Relaxed structures from a DFT study of N on O's site in amorphous In-Ga-Zn oxide (In:Ga:Zn = 4:1:1)

They can include metastable forms and reference structures, such as a clean host or a free molecule. Learned potentials proposed many of the starting structures, and made any amorphous part.

A periodic cell (Ga12In48NO101Zn12, charge +1), relaxed in r2SCAN:
174
Lattice="13.1748 0 0 0 13.1748 0 0 0 13.1748" pbc="T T T"
In 1.056 4.102 0.137
In 8.929 4.941 0.097
O 1.881 10.616 0.156
O 10.171 3.28 0.301
Ga 1.33 6.925 0.526
Ga 11.354 10.128 0.496
In 4.55 4.652 0.616
O 12.618 8.716 0.566
In 5.31 12.611 0.62
O 1.899 2.153 0.719
O 9.592 9.916 0.711
O 2.485 5.404 1.002
O 9.926 6.747 0.979
Zn 0.703 11.957 1.039
Ga 6.996 2.469 1.057
O 3.865 8.424 1.353
Zn 9.686 0.342 1.536
O 7.457 8.293 1.581
Ga 3.034 10.069 1.569
In 11.419 2.799 1.807
O 12.305 10.926 1.882
O 5.573 3.281 1.954
O 4.408 11.207 2.01
O 8.11 4.995 2.131
O 11.418 0.807 2.237
O 8.402 2.069 2.229
O 1.28 7.609 2.182
O 4.855 6.016 2.256
O 0.024 3.697 2.398
Ga 0.192 9.153 2.367
In 8.418 10.184 2.437
O 5.744 0.344 2.523
In 5.574 8.113 2.565
In 1.297 1.961 2.738
O 0.865 13.078 2.723
In 8.8 6.908 2.753
O 1.661 10.297 2.819
N 8.842 12.252 2.789
In 2.898 6.626 3.037
In 6.274 4.795 3.27
Zn 9.075 3.819 3.397
In 11.899 12.367 3.405
O 3.209 2.433 3.478
O 6.493 9.829 3.541
In 7.613 0.742 3.627
Ga 4.599 1.285 3.66
O 9.3 8.737 3.742
O 12.591 8.634 3.938
O 9.867 11.949 3.87
O 10.783 3.177 3.963
In 5.365 11.514 3.986
O 6.785 6.917 4.058
O 9.914 5.984 4.294
O 4.088 7.899 4.321
In 1.772 11.97 4.275
O 3.81 12.87 4.425
O 1.884 5.533 4.482
In 12.571 4.185 4.59
O 7.709 4.173 4.742
O 5.904 1.938 4.794
O 0.779 2.572 4.774
In 11.117 7.506 4.938
In 2.817 3.746 5.04
O 4.786 4.635 4.953
O 6.876 12.529 5.04
In 7.576 8.689 5.063
O 12.84 11.521 5.059
O 8.733 1.11 5.491
O 2.227 10.403 5.615
Zn 8.955 12.137 5.597
In 5.219 6.552 5.713
In 0.294 9.51 5.655
O 12.411 5.869 5.806
O 1.715 0.201 5.931
Zn 6.225 3.669 5.899
Zn 8.663 5.626 5.87
O 8.115 10.421 6.062
In 10.117 2.463 6.16
In 3.738 9.112 6.175
O 4.854 10.988 6.214
Ga 0.534 1.564 6.34
O 11.456 8.915 6.413
In 6.771 0.915 6.5
O 8.78 7.612 6.497
O 5.91 8.486 6.51
O 12.045 0.728 6.617
O 12.012 3.245 6.633
In 1.46 6.094 6.635
In 3.517 12.607 6.675
O 1.962 4.06 6.856
O 6.735 5.674 6.982
O 3.587 6.991 7.008
O 0.871 8.003 6.975
O 10.193 11.682 7.121
O 9.454 4.291 7.191
In 12.241 11.937 7.208
In 9.622 9.546 7.305
In 6.523 10.751 7.51
O 4.96 0.6 7.641
O 6.513 2.782 7.599
In 11.66 4.958 7.802
O 0.286 10.402 7.854
In 7.204 7.607 8.038
O 7.408 12.719 7.979
O 9.776 1.359 8.188
O 0.844 1.703 8.235
O 3.298 9.307 8.336
In 12.421 8.341 8.364
Zn 4.721 2.41 8.483
In 7.644 4.369 8.499
O 2.588 12.137 8.453
O 0.522 5.592 8.603
O 7.852 9.536 8.607
Zn 9.268 12.517 8.588
In 11.858 1.63 8.68
O 11.048 6.703 8.659
Ga 3.883 7.613 8.796
Ga 1.93 10.427 8.763
In 1.307 3.643 8.971
O 10.819 9.542 8.989
O 3.315 3.343 9.204
Ga 6.048 0.017 9.326
O 8.066 6.27 9.401
O 12.138 3.539 9.514
O 5.608 7.733 9.511
O 5.668 11.402 9.467
O 12.406 12.862 9.453
In 1.307 13.162 9.653
Ga 9.092 1.791 9.842
O 3.043 6.475 9.885
O 5.894 4.457 10.037
O 5.137 1.386 10.217
O 8.435 3.418 10.215
O 0.169 8.255 10.235
In 9.86 6.609 10.338
O 7.614 0.809 10.388
O 9.523 11.969 10.441
In 1.065 6.446 10.595
O 1.601 10.943 10.55
O 10.699 1.52 10.749
In 3.786 4.666 10.709
In 9.903 9.919 10.73
In 6.405 6.314 10.896
O 1.8 1.403 11.029
In 6.167 10.097 10.995
O 1.636 4.496 11.204
In 6.485 2.715 11.257
O 7.983 9.253 11.345
In 11.248 3.397 11.525
In 11.385 12.739 11.459
Zn 3.695 1.45 11.638
O 10.581 5.307 11.736
O 10.439 8.084 11.696
O 4.331 9.625 11.726
In 0.562 9.556 11.84
Zn 3.162 11.184 11.815
O 11.744 10.635 11.916
In 8.092 12.767 12.05
O 7.983 6.438 12.143
O 4.38 3.234 12.214
O 4.731 6.154 12.234
O 1.928 7.834 12.245
Zn 3.901 7.937 12.516
O 3.752 12.886 12.482
Ga 0.846 1.338 12.602
O 6.643 11.451 12.633
O 13.151 12.941 12.677
O 12.747 2.708 12.775
O 7.197 3.755 12.912
O 13.152 5.941 12.928
O 9.892 12.995 12.94
Zn 11.486 6.901 13.007
In 8.648 8.2 13.021
O 6.685 1.052 13.064

A periodic cell (Ga12In48NO101Zn12, charge +1), relaxed in HSE06:
174
Lattice="13.1748 0 0 0 13.1748 0 0 0 13.1748" pbc="T T T"
In 1.084 4.097 0.067
In 8.931 4.955 0.096
O 1.884 10.621 0.155
O 10.226 3.34 0.345
Ga 1.317 6.906 0.522
Ga 11.364 10.118 0.498
In 4.522 4.687 0.604
O 12.636 8.722 0.569
In 5.324 12.624 0.628
O 1.863 2.164 0.746
O 9.607 9.902 0.713
Ga 6.978 2.475 1.046
O 2.471 5.388 0.98
O 9.916 6.759 0.965
Zn 0.694 11.95 1.057
O 3.891 8.459 1.349
Zn 9.712 0.293 1.545
O 7.462 8.312 1.568
Ga 3.047 10.09 1.56
In 11.393 2.788 1.867
O 5.58 3.354 1.911
O 12.298 10.916 1.898
O 4.417 11.227 2.009
O 8.108 5.032 2.122
O 8.362 2.071 2.241
O 4.837 6.052 2.24
O 1.314 7.622 2.163
O 11.413 0.799 2.28
Ga 0.209 9.149 2.368
In 8.422 10.179 2.423
O 5.736 0.377 2.517
O 13.151 3.637 2.511
In 5.59 8.129 2.553
In 8.82 6.927 2.749
In 1.286 1.956 2.765
O 1.666 10.311 2.801
N 8.862 12.233 2.818
O 0.865 13.076 2.758
In 2.919 6.676 3.044
In 6.268 4.845 3.242
Zn 9.005 3.778 3.361
In 11.905 12.347 3.421
O 3.194 2.407 3.508
O 6.495 9.838 3.53
In 7.605 0.717 3.615
Ga 4.579 1.252 3.688
O 9.273 8.754 3.728
O 12.627 8.612 3.945
O 9.867 11.978 3.885
O 10.706 3.167 3.995
O 6.784 6.935 4.043
In 5.369 11.5 3.984
O 9.921 6.025 4.299
O 4.111 7.93 4.31
In 1.782 11.941 4.28
O 3.819 12.829 4.428
O 1.948 5.581 4.487
In 12.509 4.083 4.643
O 7.683 4.202 4.72
O 5.874 1.925 4.808
O 0.795 2.553 4.843
O 4.79 4.661 4.92
In 11.189 7.459 4.947
In 2.826 3.78 5.013
O 6.857 12.531 5.024
In 7.575 8.702 5.055
O 12.846 11.503 5.064
O 8.691 1.118 5.495
O 2.225 10.357 5.594
Zn 8.95 12.139 5.612
In 5.217 6.565 5.695
In 0.293 9.5 5.669
Zn 8.639 5.654 5.85
O 12.431 5.802 5.798
O 1.77 0.146 5.932
Zn 6.207 3.668 5.862
O 8.109 10.425 6.065
In 9.99 2.527 6.184
In 3.756 9.115 6.173
O 4.864 10.982 6.244
Ga 0.598 1.481 6.352
O 11.444 8.889 6.404
In 6.739 0.908 6.489
O 8.747 7.625 6.498
O 5.909 8.487 6.493
In 1.468 6.099 6.607
O 12.12 0.683 6.656
O 11.901 3.215 6.664
In 3.542 12.576 6.704
O 2.036 4.099 6.848
O 6.705 5.694 6.979
O 3.585 7.016 6.981
O 0.817 7.973 6.972
O 10.197 11.663 7.136
O 9.386 4.319 7.191
In 12.232 11.906 7.218
In 9.611 9.529 7.292
In 6.538 10.752 7.526
O 6.488 2.793 7.569
O 4.96 0.585 7.657
In 11.679 4.939 7.821
O 0.275 10.389 7.862
In 7.191 7.609 8.028
O 7.412 12.724 7.957
O 9.788 1.361 8.186
O 0.876 1.72 8.229
O 3.272 9.3 8.327
In 12.402 8.329 8.367
Zn 4.728 2.409 8.487
In 7.595 4.39 8.481
O 2.561 12.134 8.459
In 11.866 1.645 8.64
O 0.533 5.574 8.584
O 7.849 9.524 8.588
Zn 9.268 12.517 8.597
O 11.064 6.672 8.66
Ga 3.889 7.613 8.77
Ga 1.918 10.422 8.776
In 1.343 3.66 8.92
O 10.786 9.491 8.984
O 3.315 3.317 9.235
Ga 6.082 0.025 9.33
O 8.058 6.279 9.399
O 12.14 3.527 9.508
O 5.602 7.706 9.483
O 5.717 11.414 9.493
O 12.417 12.905 9.482
In 1.306 0.011 9.646
Ga 9.097 1.798 9.833
O 3.052 6.464 9.847
O 5.881 4.483 10.036
O 5.183 1.404 10.218
O 8.371 3.397 10.16
O 0.162 8.244 10.234
In 9.854 6.605 10.314
O 7.645 0.776 10.377
O 9.553 11.961 10.448
In 1.094 6.461 10.551
O 1.598 10.921 10.558
In 3.792 4.673 10.7
In 9.919 9.919 10.734
O 10.678 1.541 10.765
In 6.4 6.331 10.889
O 1.824 1.354 11.064
In 6.188 10.148 11.051
In 6.493 2.747 11.24
O 1.647 4.531 11.183
O 7.995 9.288 11.354
In 11.26 3.396 11.533
In 11.386 12.749 11.461
Zn 3.726 1.45 11.633
O 10.54 5.284 11.702
O 10.425 8.067 11.676
O 4.356 9.64 11.733
In 0.566 9.545 11.841
Zn 3.16 11.189 11.816
O 11.752 10.631 11.921
In 8.102 12.794 12.057
O 4.386 3.259 12.211
O 4.725 6.165 12.22
O 7.947 6.447 12.162
O 1.917 7.819 12.241
Zn 3.895 7.955 12.521
O 3.796 12.881 12.475
Ga 0.844 1.329 12.616
O 12.779 2.725 12.733
O 6.68 11.474 12.673
O 13.122 12.954 12.714
O 7.269 3.715 12.885
O 9.894 13.004 12.937
O 13.133 5.916 12.97
Zn 11.474 6.881 12.99
In 8.645 8.203 13.01
O 6.682 1.052 13.067

A periodic cell (Ga12In48NO101Zn12, net moment 1 μB), relaxed in r2SCAN:
174
Lattice="13.1748 0 0 0 13.1748 0 0 0 13.1748" pbc="T T T"
In 1.144 4.097 0.107
O 1.921 10.644 0.128
In 8.872 4.802 0.199
O 10.172 3.083 0.413
Ga 11.399 10.06 0.495
In 4.613 4.711 0.621
Ga 1.365 6.934 0.554
O 12.684 8.677 0.606
In 5.567 12.46 0.644
O 1.91 2.15 0.735
O 9.649 9.829 0.741
Zn 9.624 1.191 0.908
O 2.527 5.417 1.004
O 9.95 6.636 1.035
Zn 0.705 11.94 1.063
Ga 6.675 2.258 1.236
O 3.93 8.505 1.3
O 7.499 8.201 1.635
Ga 3.057 10.11 1.557
N 7.456 11.924 1.784
O 12.297 10.909 1.879
In 11.529 2.853 1.97
O 4.438 11.22 2.039
O 5.474 3.438 2.052
O 11.127 0.865 2.219
O 8.307 2.005 2.248
O 8.15 4.945 2.235
O 1.363 7.628 2.212
O 5.681 0.818 2.271
O 4.871 6.11 2.283
Ga 0.222 9.144 2.39
O 0.098 3.771 2.456
In 8.506 10.22 2.481
In 5.594 8.146 2.569
O 0.732 13.13 2.712
In 1.329 1.975 2.759
In 8.836 6.868 2.805
O 1.652 10.355 2.773
In 2.928 6.594 3.101
In 8.06 0.204 3.274
In 6.285 4.867 3.331
In 11.697 12.37 3.304
Zn 8.96 3.59 3.45
O 3.186 2.482 3.468
O 6.49 9.769 3.626
Ga 4.604 1.325 3.657
O 9.673 11.91 3.708
O 9.345 8.728 3.767
O 10.785 3.232 4.016
O 12.612 8.602 3.951
In 5.29 11.434 3.988
O 6.821 6.906 4.139
In 1.681 12.01 4.253
O 3.757 12.874 4.325
O 9.903 5.996 4.398
O 4.085 7.938 4.353
O 1.889 5.509 4.527
In 12.612 4.213 4.673
O 6.776 12.667 4.737
O 0.764 2.57 4.792
O 7.657 4.079 4.81
O 4.778 4.755 4.977
In 11.109 7.521 4.982
O 12.76 11.539 4.99
In 2.895 3.721 5.08
In 7.625 8.705 5.087
O 5.358 2.014 5.179
O 8.801 1.03 5.398
O 2.186 10.411 5.567
Zn 9.172 12.135 5.598
In 0.277 9.521 5.66
In 5.258 6.627 5.754
O 1.682 0.199 5.93
Zn 8.64 5.573 5.893
O 12.418 5.893 5.877
Zn 6.125 3.691 5.977
O 8.158 10.497 6.034
O 4.829 11.021 6.136
In 10.111 2.436 6.19
In 3.704 9.141 6.173
In 6.781 0.928 6.319
Ga 0.539 1.594 6.359
O 11.471 8.928 6.446
O 8.816 7.662 6.55
O 12.058 0.745 6.646
O 5.946 8.549 6.563
In 3.543 12.701 6.613
O 12.017 3.245 6.665
In 1.491 6.1 6.657
O 1.955 4.049 6.856
O 6.771 5.699 7.021
O 3.615 7.018 7.043
O 0.886 8.01 6.983
O 9.464 4.272 7.236
O 10.265 11.677 7.177
In 12.313 11.957 7.172
In 9.633 9.581 7.346
In 6.523 10.768 7.419
O 5.014 0.576 7.647
O 6.594 2.758 7.628
In 11.669 4.946 7.843
O 7.44 12.728 7.82
O 0.301 10.407 7.861
In 7.261 7.618 8.067
O 9.816 1.365 8.196
O 0.875 1.713 8.256
O 3.321 9.332 8.326
In 12.437 8.314 8.385
O 2.585 12.167 8.378
Zn 4.794 2.37 8.5
In 7.653 4.345 8.551
O 0.564 5.589 8.628
O 7.829 9.585 8.627
Zn 9.229 12.515 8.596
In 11.89 1.611 8.709
O 11.097 6.649 8.795
Ga 3.919 7.654 8.824
Ga 1.96 10.461 8.752
In 1.37 3.647 8.968
O 10.813 9.455 9.027
O 3.388 3.364 9.159
O 5.649 11.38 9.295
Ga 6.087 13.17 9.254
O 8.097 6.258 9.432
O 12.151 3.518 9.545
O 5.661 7.784 9.545
O 12.461 12.874 9.497
In 1.37 13.163 9.674
Ga 9.099 1.776 9.839
O 3.115 6.473 9.896
O 5.947 4.451 10.095
O 5.205 1.362 10.239
O 0.271 8.29 10.212
O 7.688 0.678 10.264
O 8.437 3.379 10.299
O 9.596 11.877 10.421
In 9.866 6.513 10.453
O 1.677 10.989 10.543
In 1.133 6.463 10.599
In 3.844 4.633 10.712
In 6.206 9.95 10.717
O 10.682 1.48 10.797
In 9.925 9.826 10.779
In 6.45 6.321 10.929
O 1.89 1.359 11.085
O 1.686 4.494 11.182
O 8.006 9.095 11.335
In 6.52 2.67 11.36
In 11.292 3.342 11.536
O 4.345 9.571 11.547
In 11.401 12.681 11.466
Zn 3.8 1.364 11.735
O 10.493 8.005 11.773
In 0.65 9.579 11.832
Zn 3.309 11.189 11.816
O 10.549 5.185 11.87
O 11.795 10.582 11.921
In 8.113 12.643 11.964
O 4.384 3.223 12.249
O 4.771 6.176 12.238
O 8.036 6.333 12.181
O 6.527 11.444 12.178
O 1.958 7.828 12.258
Zn 3.942 7.974 12.502
Ga 0.875 1.32 12.62
O 3.884 12.832 12.6
O 13.135 12.949 12.711
O 12.796 2.723 12.785
O 0.025 5.927 12.948
O 6.805 1.042 12.955
O 9.867 12.891 12.973
O 7.103 3.677 13.098
Zn 11.512 6.827 13.094
In 8.663 8.123 13.075

A periodic cell (Ga12In48NO101Zn12, net moment 1 μB), relaxed in HSE06:
174
Lattice="13.1748 0 0 0 13.1748 0 0 0 13.1748" pbc="T T T"
In 1.161 4.092 0.023
O 1.917 10.642 0.123
In 8.877 4.816 0.202
O 10.204 3.111 0.466
Ga 1.358 6.903 0.55
Ga 11.4 10.061 0.505
In 4.58 4.731 0.623
O 12.672 8.672 0.626
In 5.586 12.469 0.645
O 9.65 9.82 0.731
O 1.853 2.172 0.764
Zn 9.648 1.212 0.893
O 2.512 5.389 0.971
O 9.938 6.645 1.023
Zn 0.689 11.934 1.079
Ga 6.667 2.256 1.227
O 3.941 8.524 1.303
Ga 3.064 10.124 1.545
O 7.494 8.216 1.616
N 7.461 11.939 1.819
O 12.288 10.905 1.896
O 5.492 3.488 2.022
O 4.449 11.225 2.026
In 11.471 2.858 2.063
O 5.627 0.857 2.212
O 8.293 1.987 2.249
O 8.151 4.979 2.234
O 1.386 7.632 2.19
O 11.125 0.864 2.251
O 4.848 6.137 2.277
Ga 0.231 9.131 2.391
In 8.477 10.205 2.446
O 0.03 3.717 2.599
In 5.603 8.156 2.558
O 0.736 13.132 2.747
In 1.307 1.979 2.79
In 8.85 6.891 2.799
O 1.651 10.361 2.751
In 2.943 6.653 3.115
In 8.109 0.2 3.291
In 6.279 4.907 3.31
In 11.701 12.363 3.317
Zn 8.895 3.579 3.431
O 3.165 2.47 3.482
Ga 4.585 1.306 3.643
O 6.479 9.769 3.619
O 9.311 8.752 3.735
O 9.691 11.945 3.746
O 12.647 8.576 3.962
In 5.302 11.435 3.968
O 10.699 3.224 4.072
O 6.818 6.921 4.128
In 1.699 11.98 4.248
O 3.769 12.848 4.308
O 9.909 6.039 4.397
O 4.108 7.964 4.351
O 1.953 5.561 4.536
In 12.542 4.108 4.748
O 6.761 12.688 4.695
O 7.64 4.118 4.801
O 0.787 2.558 4.879
In 2.906 3.759 5.049
O 4.792 4.774 4.956
In 11.181 7.475 4.992
O 12.767 11.519 4.995
In 7.625 8.715 5.074
O 5.346 2.001 5.158
O 8.759 1.052 5.42
O 2.188 10.365 5.542
Zn 9.163 12.142 5.629
In 5.261 6.637 5.746
In 0.281 9.511 5.67
O 1.747 0.141 5.918
Zn 6.113 3.679 5.936
Zn 8.618 5.615 5.887
O 12.433 5.828 5.881
O 8.157 10.491 6.028
O 4.843 11.024 6.138
In 9.969 2.508 6.235
In 3.73 9.151 6.165
In 6.744 0.913 6.297
Ga 0.615 1.496 6.375
O 11.461 8.908 6.434
O 8.788 7.668 6.544
In 1.504 6.109 6.633
O 5.947 8.56 6.557
In 3.572 12.67 6.631
O 12.141 0.695 6.689
O 11.897 3.217 6.707
O 2.06 4.104 6.858
O 6.737 5.733 7.035
O 3.621 7.051 7.022
O 0.834 7.982 6.984
O 10.255 11.665 7.207
In 12.289 11.914 7.165
O 9.389 4.31 7.253
In 9.626 9.566 7.33
In 6.534 10.751 7.42
O 6.572 2.773 7.597
O 5.013 0.567 7.656
O 7.432 12.71 7.764
In 11.685 4.929 7.874
O 0.294 10.401 7.862
In 7.256 7.625 8.066
O 9.826 1.375 8.193
O 0.911 1.734 8.251
O 3.303 9.336 8.312
In 12.421 8.303 8.388
O 2.566 12.174 8.383
Zn 4.816 2.369 8.511
In 7.596 4.369 8.542
O 0.577 5.567 8.612
O 7.841 9.577 8.603
Zn 9.2 12.507 8.63
In 11.898 1.624 8.664
O 11.112 6.622 8.808
Ga 3.938 7.669 8.801
Ga 1.952 10.466 8.756
In 1.423 3.664 8.91
O 10.79 9.409 9.016
O 3.4 3.325 9.211
Ga 6.122 13.163 9.237
O 5.692 11.375 9.307
O 8.09 6.266 9.438
O 12.132 3.505 9.535
O 5.665 7.791 9.538
O 12.473 12.934 9.546
In 1.367 0.004 9.675
Ga 9.093 1.774 9.83
O 3.134 6.479 9.862
O 5.929 4.494 10.099
O 7.763 0.554 10.185
O 5.285 1.374 10.239
O 0.261 8.282 10.211
O 8.338 3.333 10.256
In 9.859 6.506 10.441
O 9.643 11.844 10.443
In 1.167 6.485 10.546
O 1.674 10.974 10.542
In 3.851 4.652 10.71
O 10.639 1.497 10.823
In 9.95 9.812 10.78
In 6.221 9.979 10.759
In 6.443 6.349 10.93
O 1.92 1.306 11.118
O 1.701 4.538 11.154
O 8.019 9.101 11.323
In 6.508 2.722 11.375
In 11.298 3.339 11.522
In 11.405 12.691 11.475
O 4.369 9.577 11.564
Zn 3.838 1.354 11.711
O 10.49 5.146 11.838
O 10.485 7.985 11.758
In 0.651 9.574 11.829
Zn 3.304 11.188 11.813
O 11.817 10.574 11.936
In 8.135 12.652 11.958
O 4.394 3.241 12.244
O 4.765 6.181 12.235
O 8.003 6.342 12.2
O 6.587 11.43 12.23
O 1.939 7.812 12.255
Zn 3.93 7.983 12.511
Ga 0.873 1.314 12.628
O 3.937 12.821 12.574
O 12.832 2.74 12.701
O 13.116 12.96 12.743
O 6.83 1.049 12.929
O 0 5.897 12.999
O 9.874 12.902 12.97
O 7.154 3.658 13.102
Zn 11.513 6.846 13.109
In 8.658 8.124 13.06

A periodic cell (Ga12In48NO101Zn12, charge -1), relaxed in r2SCAN:
174
Lattice="13.1748 0 0 0 13.1748 0 0 0 13.1748" pbc="T T T"
In 1.132 4.102 0.109
O 1.9 10.592 0.127
In 8.886 4.821 0.191
O 10.132 3.048 0.33
Ga 1.415 6.944 0.503
Ga 11.418 10.096 0.476
In 4.593 4.708 0.609
O 12.642 8.66 0.583
O 1.923 2.136 0.674
O 9.667 9.88 0.743
In 5.474 12.52 0.666
Zn 9.646 1.136 0.856
O 2.54 5.425 0.976
O 9.947 6.687 1.045
Zn 0.722 11.962 1.014
Ga 6.671 2.328 1.214
O 3.89 8.457 1.325
N 7.434 11.826 1.384
O 7.47 8.2 1.592
Ga 3.027 10.08 1.567
In 11.576 2.858 1.817
O 12.316 10.919 1.858
O 5.449 3.429 2.038
O 11.186 0.866 2.146
O 4.376 11.205 2.065
O 8.287 1.936 2.182
O 8.136 4.932 2.21
O 1.322 7.598 2.174
O 0.167 3.764 2.32
O 4.871 6.087 2.283
O 5.707 0.703 2.419
Ga 0.198 9.122 2.364
In 8.385 10.22 2.437
In 5.582 8.129 2.57
O 0.779 13.124 2.642
In 1.354 1.964 2.713
In 8.793 6.869 2.807
O 1.629 10.299 2.79
In 7.787 0.071 3.022
In 2.92 6.615 3.067
In 11.589 12.355 3.247
In 6.274 4.832 3.343
Zn 8.944 3.517 3.424
O 3.199 2.463 3.488
O 6.46 9.771 3.614
O 9.525 11.92 3.597
Ga 4.613 1.317 3.738
O 10.82 3.303 3.784
O 9.269 8.755 3.754
O 12.581 8.592 3.922
In 5.251 11.441 3.999
O 6.802 6.909 4.122
In 1.619 11.998 4.21
O 4.068 7.928 4.346
O 3.714 12.878 4.338
O 9.87 6.024 4.399
O 1.895 5.526 4.495
In 12.549 4.199 4.609
O 0.73 2.574 4.724
O 7.68 4.099 4.782
O 6.846 12.575 4.766
O 12.671 11.536 4.929
O 5.617 2.054 5.041
O 4.781 4.721 4.995
In 11.093 7.52 4.962
In 2.871 3.74 5.058
In 7.575 8.726 5.099
O 8.775 1.017 5.525
Zn 9.033 12.158 5.513
In 0.233 9.528 5.632
O 2.143 10.416 5.562
In 5.247 6.597 5.75
O 12.408 5.881 5.834
O 1.554 0.158 5.89
Zn 8.628 5.554 5.877
Zn 6.174 3.677 6.013
O 8.069 10.506 6.119
O 4.784 10.981 6.101
In 3.669 9.123 6.158
Ga 0.479 1.612 6.313
In 10.091 2.349 6.319
In 6.769 0.892 6.412
O 11.437 8.924 6.416
O 12.001 3.237 6.571
In 1.458 6.089 6.616
O 8.778 7.715 6.572
O 5.902 8.51 6.56
In 3.444 12.661 6.565
O 12.003 0.759 6.663
O 1.898 4.031 6.814
O 0.858 8.002 6.933
O 6.789 5.678 7.011
O 3.586 6.973 7.022
O 10.211 11.69 7.118
In 12.272 11.957 7.135
O 9.494 4.274 7.187
In 9.594 9.611 7.326
O 4.878 0.653 7.353
In 6.444 10.873 7.464
O 6.632 2.754 7.666
In 11.674 4.905 7.809
O 0.241 10.378 7.831
In 7.216 7.613 8.053
O 7.378 12.76 8.103
O 0.883 1.699 8.21
O 9.846 1.354 8.291
In 12.42 8.259 8.345
O 3.262 9.27 8.313
O 2.504 12.112 8.319
Zn 4.784 2.163 8.521
In 7.744 4.303 8.572
O 0.578 5.592 8.595
Zn 9.253 12.554 8.606
Ga 1.905 10.415 8.718
In 11.931 1.573 8.764
O 11.096 6.591 8.79
Ga 3.894 7.6 8.795
O 7.708 9.577 8.758
In 1.4 3.631 8.934
O 10.789 9.398 8.958
O 3.442 3.358 9.082
O 5.411 11.352 9.206
O 8.062 6.281 9.423
O 12.234 3.518 9.5
O 12.506 12.815 9.455
O 5.627 7.73 9.56
In 1.404 13.154 9.649
Ga 9.185 1.892 9.947
O 3.115 6.424 9.89
Ga 6.292 12.956 9.869
O 6.061 4.316 10.139
O 9.098 3.703 10.156
O 0.249 8.254 10.19
O 5.076 1.186 10.251
In 9.856 6.374 10.435
O 9.656 11.877 10.399
O 7.664 1.13 10.452
In 6.243 9.961 10.548
O 1.717 10.923 10.527
In 1.12 6.426 10.587
In 3.845 4.578 10.673
In 10.013 9.835 10.725
O 10.818 1.478 10.802
In 6.443 6.225 10.917
O 1.876 1.372 11.044
O 1.688 4.459 11.156
In 6.388 2.544 11.422
In 11.413 12.675 11.42
In 11.266 3.41 11.459
O 6.55 11.934 11.471
O 10.413 7.994 11.688
O 4.552 9.607 11.709
O 8.067 9.652 11.687
Zn 3.758 1.306 11.793
In 0.655 9.551 11.805
Zn 3.321 11.112 11.796
O 11.833 10.553 11.89
O 10.651 5.269 11.981
O 8.05 6.392 12.143
O 4.321 3.226 12.238
O 4.78 6.154 12.22
O 2.017 7.848 12.215
Zn 4 7.971 12.502
Ga 0.842 1.344 12.571
In 8.281 11.77 12.563
O 3.787 12.755 12.641
O 13.169 12.937 12.645
O 12.767 2.751 12.753
O 0.072 5.971 12.863
O 6.341 1.144 13.048
O 7.143 3.689 13.036
O 10.001 12.795 12.993
Zn 11.526 6.859 13.079
In 8.702 8.145 13.069
